Relaxed surfaces of Ga7AlBe3I16 (P1)

Miller indices refer to the conventional cell with roughly a = 14.8 Å, b = 7.8 Å, c = 8.7 Å, alpha = 90.0°, beta = 107.3°, gamma = 90.0°. A slab's termination, or an adsorbate's site, needn't be the most stable one. Unless it was free, the lattice is the bulk crystal's, which may come from another functional.

A (20-1) slab (2 Al, 6 Be, 14 Ga and 32 I atoms), relaxed in r2SCAN+rVV10 with the first 27 atoms held:
54
Lattice="7.7873 0 0 0.1023 19.1583 0 0 0 24.9995" pbc="T T F"
Be 2.148 6.992 9.813
Al 2.22 16.621 9.825
Ga 1.363 10.664 10.325
I 2.356 4.66 10.41
I 2.357 14.147 10.429
I 0.055 7.914 10.655
I 0.109 17.679 10.749
I 3.884 8.272 10.908
I 4.107 17.885 10.974
I 6.097 2.285 11.131
I 6.223 11.788 11.106
Ga 5.47 5.28 11.22
Ga 5.963 14.973 11.466
Ga 1.483 7.703 13.533
I 2.4 11.004 13.693
I 2.282 1.379 13.811
Ga 1.771 17.399 13.847
I 7.788 4.937 13.986
I 0.114 14.525 14.062
I 4.103 14.837 14.202
I 3.965 5.298 14.257
Ga 5.144 2.374 14.451
I 6.31 8.551 14.544
Ga 5.701 12.217 14.481
I 6.381 18.129 14.541
Be 6.033 6.219 15.088
Be 6.129 15.789 15.139
I 2.382 16.897 7.307
I 2.304 7.329 7.437
Ga 1.532 13.628 7.396
Ga 1.642 4.02 7.542
I 7.793 10.877 7.612
I 0.018 1.328 7.724
I 3.967 1.672 7.823
I 3.958 11.29 7.836
Ga 5.094 8.369 8.122
Ga 5.681 18.331 8.068
I 6.283 4.937 8.151
I 6.359 14.495 8.167
Be 6.009 2.597 8.726
Be 6.024 12.167 8.679
Be 2.129 1.078 16.231
Al 2.207 10.721 16.234
Ga 1.359 4.614 16.78
I 2.482 8.236 16.812
I 2.488 17.891 16.789
I 0.042 1.963 17.057
I 7.827 11.605 17.178
I 3.881 2.368 17.277
I 4.056 12.048 17.353
I 6.211 5.903 17.474
Ga 5.729 8.966 17.492
I 6.219 15.52 17.497
Ga 5.574 18.463 17.493

A (11-1) slab (2 Al, 6 Be, 14 Ga and 32 I atoms), relaxed in r2SCAN+rVV10 with the first 20 atoms held:
54
Lattice="11.704 0 0 3.1445 14.3394 0 0 0 26.712" pbc="T T F"
I 9.864 1.863 11.11
Be 5.556 11.628 11.434
Al 8.187 0.222 12.107
Ga 7.733 4.264 12.352
I 4.208 10.032 12.673
I 2.303 2.797 12.823
Ga 1.676 7.499 12.896
I 11.003 5.422 13.012
I 6.79 12.988 13.023
I 5.103 5.942 13.149
I 12.573 12.597 13.145
Ga 0.709 0.052 13.343
I 6.755 1.359 13.889
I 8.154 8.362 14.027
Be 12.367 3.887 14.277
Be 6.505 6.843 14.926
Ga 4.397 3.699 15.113
Ga 6.317 10.527 15.207
I 11.07 2.263 15.498
I 12.246 9.304 15.617
I 8.833 4.23 7.033
I 5.618 6.497 7.346
I 11.546 7.306 7.45
Ga 8.092 1.642 8.344
I 2.95 9.595 8.378
Be 7.175 5.203 8.527
Ga 10.938 5.09 9.248
Be 12.999 8.026 9.187
I 6.995 10.875 9.726
I 6.075 3.311 9.762
Ga 5.116 7.982 9.955
Ga 13.024 11.589 10.006
I 2.441 6.149 10.202
I 8.339 6.499 10.218
I 10.05 13.393 10.231
Ga 6.945 14.06 10.158
I 4.013 13.287 10.332
I 11.639 9.08 10.979
I 1.91 5.241 15.907
Ga 10.375 6.972 15.895
I 9.427 12.076 16.002
I 3.436 12.256 16.033
I 7.526 5.021 16.154
I 5.005 8.013 16.474
Ga 11.982 13.51 16.844
I 3.122 0.85 16.881
Be 10.687 10.4 17.139
Ga 1.009 2.837 17.937
Al 4.769 13.334 17.928
I 9.21 8.709 18.22
Ga 6.846 6.867 18.507
I 11.952 11.444 18.888
I 6.199 11.612 19.03
I 11.648 0.185 19.435

A (1-10) slab (2 Al, 6 Be, 14 Ga and 32 I atoms), relaxed in r2SCAN+rVV10 with the first 23 atoms held:
54
Lattice="8.7297 0 0 -4.407 15.9918 0 0 0 26.7541" pbc="T T F"
Be 2.18 13.807 10.818
I 2.087 0.073 11.603
I 6.66 0.12 11.577
I 4.124 12.605 11.563
I -0.118 7.831 11.656
I 0.148 12.782 11.668
I 4.36 7.778 11.772
Ga -2.235 10.105 11.841
Ga 2.15 10.327 12.096
I 4.259 3.611 12.228
I 0.06 3.699 12.223
Al 2.133 2.317 12.781
Ga 0.141 15.19 13.973
Be 4.343 7.681 14.182
I 4.411 10.005 14.912
I -0.055 10.111 14.921
I 6.365 6.576 15.011
I 2.358 6.641 15.068
I 6.554 1.75 15.233
I 2.115 1.724 15.257
I -2.022 13.489 15.603
I 1.983 13.451 15.714
Ga -0.186 4.032 15.804
Ga -0.227 11.964 7.531
I 4.361 6.224 7.968
I -0.032 6.472 8.017
Be 4.339 3.914 8.068
I -2.209 14.179 8.055
I 6.366 2.837 8.196
I 2.299 2.873 8.292
I 2.174 13.955 8.361
I -2.077 9.79 8.824
I 1.908 9.846 8.943
Ga 0.107 0.093 9.026
Ga 4.348 0.193 9.218
Be -0.044 8.527 9.311
Ga 6.658 5.541 10.047
Ga 2.088 5.622 10.248
Ga 4.66 4.02 16.05
Be -0.056 12.199 16.151
Ga -2.116 9.344 16.995
Ga 2.502 10.061 17.386
Be 6.569 1.558 17.689
Al 2.277 6.394 17.764
I 8.559 0.391 18.38
I 4.558 0.49 18.384
I 6.682 3.874 18.375
I 2.228 3.975 18.448
I 0.107 7.447 18.491
I -0.136 11.667 18.537
Ga -2.301 13.962 18.589
I 4.301 7.538 18.731
I 4.439 11.739 18.821
Ga 2.169 14.107 18.859

A (20-1) slab (3 Al, 9 Be, 21 Ga and 48 I atoms), relaxed in r2SCAN+rVV10 with the first 27 atoms held:
81
Lattice="7.7873 0 0 0.1023 19.1583 0 0 0 31.393" pbc="T T F"
Ga 1.483 7.703 13.533
I 2.4 11.004 13.693
I 2.282 1.379 13.811
Ga 1.771 17.399 13.847
I 7.788 4.937 13.986
I 0.114 14.525 14.062
I 4.103 14.837 14.202
I 3.965 5.298 14.257
Ga 5.144 2.374 14.451
I 6.31 8.551 14.544
Ga 5.701 12.217 14.481
I 6.381 18.129 14.541
Be 6.033 6.219 15.088
Be 6.129 15.789 15.139
Be 2.156 1.048 16.207
Al 2.229 10.677 16.219
Ga 1.372 4.72 16.719
I 2.366 8.203 16.823
I 2.467 17.874 16.804
I 0.064 1.97 17.048
I 0.118 11.735 17.143
I 3.893 2.328 17.301
I 4.116 11.941 17.367
I 6.232 5.844 17.499
I 6.208 15.499 17.524
Ga 5.581 18.494 17.614
Ga 5.972 9.029 17.86
I 2.361 16.942 7.255
I 2.308 7.313 7.435
Ga 1.497 13.62 7.35
Ga 1.614 4.041 7.559
I 7.797 10.888 7.619
I 0.011 1.326 7.782
I 3.964 1.684 7.806
I 3.952 11.289 7.82
Ga 5.647 18.326 8.029
Ga 5.096 8.389 8.123
I 6.276 4.939 8.168
I 6.338 14.502 8.154
Be 5.992 2.599 8.733
Be 6.01 12.177 8.672
Be 2.15 6.984 9.812
Al 2.217 16.661 9.767
Ga 1.363 10.661 10.34
I 2.329 4.655 10.424
I 2.324 14.154 10.351
I 0.066 7.925 10.656
I 0.117 17.665 10.762
I 3.897 8.277 10.896
I 4.122 17.877 10.929
I 6.21 11.795 11.094
I 6.039 2.297 11.155
Ga 5.521 5.266 11.224
Ga 6.004 14.98 11.487
Ga 1.676 1.698 19.88
I 2.342 5.061 20.121
I 2.391 14.594 20.228
Ga 1.829 11.506 20.255
I 0.11 8.574 20.43
I 0.13 18.178 20.36
I 4.106 8.92 20.568
I 4.08 18.508 20.615
I 6.266 2.62 20.938
Ga 5.673 6.322 20.896
Ga 5.276 15.571 20.928
I 6.363 12.2 20.956
Be 6.048 0.245 21.475
Be 6.147 9.832 21.537
Be 2.228 14.293 22.648
Al 2.165 4.76 22.656
I 2.445 2.272 23.214
I 2.484 11.947 23.204
Ga 1.435 17.848 23.165
I 0.144 15.184 23.465
I 7.795 5.65 23.614
I 3.982 15.581 23.692
I 4.018 6.096 23.762
Ga 5.715 3.023 23.863
I 6.228 9.551 23.888
Ga 5.583 12.497 23.908
I 6.316 19.078 23.852
